Relaxed crystal structures

Sc4Ti3O12 (P-1), relaxed in HSE06:
{"group": "P-1", "cell": {"a": 5.859, "b": 6.015, "c": 12.056, "alpha": 99.53, "beta": 100.07, "gamma": 98.61}, "sites": [["Sc", "2i", 0.1126, 0.1364, 0.4072], ["Sc", "2i", 0.1994, 0.3869, 0.6831], ["Sc", "2i", 0.1984, 0.3834, 0.1838], ["Sc", "2i", 0.3673, 0.6934, 0.9478], ["Ti", "2i", 0.104, 0.1555, 0.9139], ["Ti", "2i", 0.3444, 0.6596, 0.4441], ["Ti", "2i", 0.492, 0.987, 0.7388], ["O", "2i", 0.0692, 0.8261, 0.9634], ["O", "2i", 0.0839, 0.4079, 0.8403], ["O", "2i", 0.0841, 0.421, 0.3408], ["O", "2i", 0.0968, 0.8159, 0.459], ["O", "2i", 0.1728, 0.0256, 0.2014], ["O", "2i", 0.1943, 0.0463, 0.6934], ["O", "2i", 0.3144, 0.4244, 0.0392], ["O", "2i", 0.323, 0.4251, 0.5362], ["O", "2i", 0.4102, 0.0889, 0.9044], ["O", "2i", 0.412, 0.6929, 0.2948], ["O", "2i", 0.4294, 0.6898, 0.778], ["O", "2i", 0.4709, 0.127, 0.4099]]}

Cu4TiS4 (I-42m), relaxed in HSE06:
{"group": "I-42m", "cell": {"a": 5.476, "c": 10.627}, "sites": [["Ti", "2a", 0, 0, 0], ["Cu", "4c", 0, 0.5, 0], ["Cu", "4e", 0, 0, 0.2595], ["S", "8i", 0.2397, 0.2397, 0.1238]]}

Cu4TiSe4 (I-42m), relaxed in HSE06:
{"group": "I-42m", "cell": {"a": 5.687, "c": 11.282}, "sites": [["Ti", "2a", 0, 0, 0], ["Cu", "4c", 0, 0.5, 0], ["Cu", "4e", 0, 0, 0.2491], ["Se", "8i", 0.245, 0.245, 0.1235]]}

Cu4TiS4 (P-43m), relaxed in HSE06:
{"group": "P-43m", "cell": {"a": 5.427}, "sites": [["Ti", "1a", 0, 0, 0], ["Cu", "3d", 0.5, 0, 0], ["Cu", "1b", 0.5, 0.5, 0.5], ["S", "4e", 0.2434, 0.2434, 0.2434]]}

Cu4TiTe2S2 (Fmm2), relaxed in HSE06:
{"group": "Fmm2", "cell": {"a": 7.948, "b": 8.27, "c": 11.509}, "sites": [["Ti", "4a", 0, 0, 0], ["Cu", "8b", 0.25, 0.25, 0.0164], ["Cu", "4a", 0, 0, 0.2318], ["Cu", "4a", 0, 0, 0.7365], ["S", "8d", 0.2371, 0, 0.1163], ["Te", "8c", 0, 0.254, 0.87]]}

AgCu3TiS4 (P-43m), relaxed in HSE06:
{"group": "P-43m", "cell": {"a": 5.572}, "sites": [["Ti", "1a", 0, 0, 0], ["Cu", "3d", 0.5, 0, 0], ["Ag", "1b", 0.5, 0.5, 0.5], ["S", "4e", 0.234, 0.234, 0.234]]}

ZnTiN2 (Pna21), relaxed in HSE06:
{"group": "Pna2_1", "cell": {"a": 5.659, "b": 6.536, "c": 5.184}, "sites": [["Zn", "4a", 0.0869, 0.6237, 0], ["Ti", "4a", 0.0827, 0.1259, 0.0003], ["N", "4a", 0.069, 0.1128, 0.3693], ["N", "4a", 0.0916, 0.6369, 0.3975]]}

Cu2ZnTiS4 (P-42m), relaxed in HSE06:
{"group": "P-42m", "cell": {"a": 5.472, "c": 5.142}, "sites": [["Ti", "1a", 0, 0, 0], ["Cu", "2e", 0.5, 0, 0], ["Zn", "1b", 0.5, 0.5, 0.5], ["S", "4n", 0.2426, 0.2426, 0.248]]}

Cu2ZnTiS4 (I-42m), relaxed in HSE06:
{"group": "I-42m", "cell": {"a": 5.383, "c": 10.606}, "sites": [["Zn", "2a", 0, 0, 0], ["Ti", "2b", 0, 0, 0.5], ["Cu", "4d", 0, 0.5, 0.25], ["S", "8i", 0.2563, 0.2563, 0.1248]]}

Cu3AuTiS4 (P-43m), relaxed in HSE06:
{"group": "P-43m", "cell": {"a": 5.533}, "sites": [["Ti", "1a", 0, 0, 0], ["Cu", "3d", 0.5, 0, 0], ["Au", "1b", 0.5, 0.5, 0.5], ["S", "4e", 0.2366, 0.2366, 0.2366]]}

Cu4TiS4 (I-42m), relaxed in HSE06:
{"group": "I-42m", "cell": {"a": 5.449, "c": 21.509}, "sites": [["Ti", "4e", 0, 0, 0.1257], ["Cu", "2a", 0, 0, 0], ["Cu", "2b", 0, 0, 0.5], ["Cu", "4e", 0, 0, 0.2543], ["Cu", "8h", 0, 0.5, 0.1258], ["S", "8i", 0.2401, 0.2401, 0.1872], ["S", "8i", 0.2433, 0.2433, 0.9354]]}

Cu4TiS4 (R3m), relaxed in HSE06:
{"group": "R3m", "cell": {"a": 7.653, "c": 9.912}, "sites": [["Ti", "3a", 0, 0, 0], ["Cu", "9b", 0.8311, 0.1689, 0.1632], ["Cu", "3a", 0, 0, 0.6248], ["S", "3a", 0, 0, 0.2244], ["S", "9b", 0.8379, 0.1621, 0.9213]]}
